Relaxed crystal structures

Ta6C5 (Cmmm), relaxed in r2SCAN:
{"group": "Cmmm", "cell": {"a": 4.453, "b": 13.172, "c": 4.461}, "sites": [["Ta", "2b", 0.5, 0, 0], ["Ta", "2d", 0, 0, 0.5], ["Ta", "4i", 0, 0.1685, 0], ["Ta", "4j", 0, 0.3358, 0.5], ["C", "2c", 0.5, 0, 0.5], ["C", "4i", 0, 0.3319, 0], ["C", "4j", 0, 0.1661, 0.5]]}

Ta19C20 (I4/m), relaxed in r2SCAN:
{"group": "I4/m", "cell": {"a": 9.963, "c": 8.9}, "sites": [["Ta", "2b", 0, 0, 0.5], ["Ta", "4d", 0, 0.5, 0.25], ["Ta", "8h", 0.2928, 0.0978, 0], ["Ta", "8h", 0.2069, 0.4061, 0], ["Ta", "16i", 0.0988, 0.1936, 0.2422], ["C", "4c", 0, 0.5, 0], ["C", "4e", 0, 0, 0.2499], ["C", "8h", 0.102, 0.205, 0], ["C", "8h", 0.3975, 0.3002, 0], ["C", "16i", 0.3013, 0.0997, 0.2508]]}

Ta19C20 (P4/m), relaxed in r2SCAN:
{"group": "P4/m", "cell": {"a": 7.042, "c": 8.905}, "sites": [["Ta", "4j", 0.3828, 0.197, 0], ["Ta", "8l", 0.0946, 0.293, 0.2427], ["Ta", "2h", 0.5, 0.5, 0.2481], ["Ta", "1b", 0, 0, 0.5], ["Ta", "4k", 0.3988, 0.1986, 0.5], ["C", "4j", 0.1002, 0.3075, 0], ["C", "1c", 0.5, 0.5, 0], ["C", "2g", 0, 0, 0.2516], ["C", "8l", 0.4009, 0.2015, 0.2498], ["C", "4k", 0.1002, 0.3002, 0.5], ["C", "1d", 0.5, 0.5, 0.5]]}
